Relaxed crystal structures

Na3Sr3GaP4 (P63mc), relaxed in r2SCAN:
{"group": "P6_3mc", "cell": {"a": 9.373, "c": 7.386}, "sites": [["Na", "6c", 0.1347, 0.8653, 0], ["Sr", "6c", 0.4773, 0.5227, 0.3309], ["Ga", "2b", "1/3", "2/3", 0.7061], ["P", "2b", "1/3", "2/3", 0.0441], ["P", "6c", 0.1908, 0.8092, 0.6117]]}

Sr2BN2I (P21/m), relaxed in r2SCAN:
{"group": "P2_1/m", "cell": {"a": 10.323, "b": 4.225, "c": 13.294, "beta": 91.24}, "sites": [["Sr", "2e", 0.0756, 0.25, 0.4038], ["Sr", "2e", 0.1944, 0.25, 0.8842], ["Sr", "2e", 0.6044, 0.25, 0.3259], ["Sr", "2e", 0.6483, 0.25, 0.8699], ["B", "2e", 0.1613, 0.25, 0.6474], ["B", "2e", 0.5836, 0.25, 0.1043], ["N", "2e", 0.053, 0.25, 0.5904], ["N", "2e", 0.2694, 0.25, 0.7056], ["N", "2e", 0.4776, 0.25, 0.1606], ["N", "2e", 0.6955, 0.25, 0.0549], ["I", "2e", 0.0792, 0.25, 0.1419], ["I", "2e", 0.6529, 0.25, 0.5966]]}
